Relaxed crystal structures

Zr8N7 (C2/m), relaxed in r2SCAN+rVV10:
{"group": "C2/m", "cell": {"a": 11.229, "b": 6.479, "c": 5.609, "beta": 109.66}, "sites": [["Zr", "4i", 0.1247, 0, 0.749], ["Zr", "4i", 0.3723, 0, 0.2577], ["Zr", "8j", 0.127, 0.2442, 0.256], ["N", "2a", 0, 0, 0], ["N", "4e", 0.25, 0.25, 0], ["N", "4h", 0, 0.2489, 0.5], ["N", "4i", 0.2491, 0, 0.4989]]}

MgTi4N5 (Immm), relaxed in r2SCAN+rVV10:
{"group": "Immm", "cell": {"a": 2.996, "b": 4.213, "c": 14.997}, "sites": [["Mg", "2a", 0, 0, 0], ["Ti", "4i", 0, 0, 0.2014], ["Ti", "4i", 0, 0, 0.4006], ["N", "2d", 0.5, 0, 0.5], ["N", "4j", 0.5, 0, 0.1035], ["N", "4j", 0.5, 0, 0.3006]]}

MgTi4N5 (C2/m), relaxed in r2SCAN+rVV10:
{"group": "C2/m", "cell": {"a": 9.946, "b": 2.987, "c": 7.334, "beta": 119.58}, "sites": [["Mg", "2a", 0, 0, 0], ["Ti", "4i", 0.2014, 0, 0.8004], ["Ti", "4i", 0.4024, 0, 0.6014], ["N", "2c", 0, 0, 0.5], ["N", "4i", 0.2012, 0, 0.3035], ["N", "4i", 0.3959, 0, 0.1016]]}
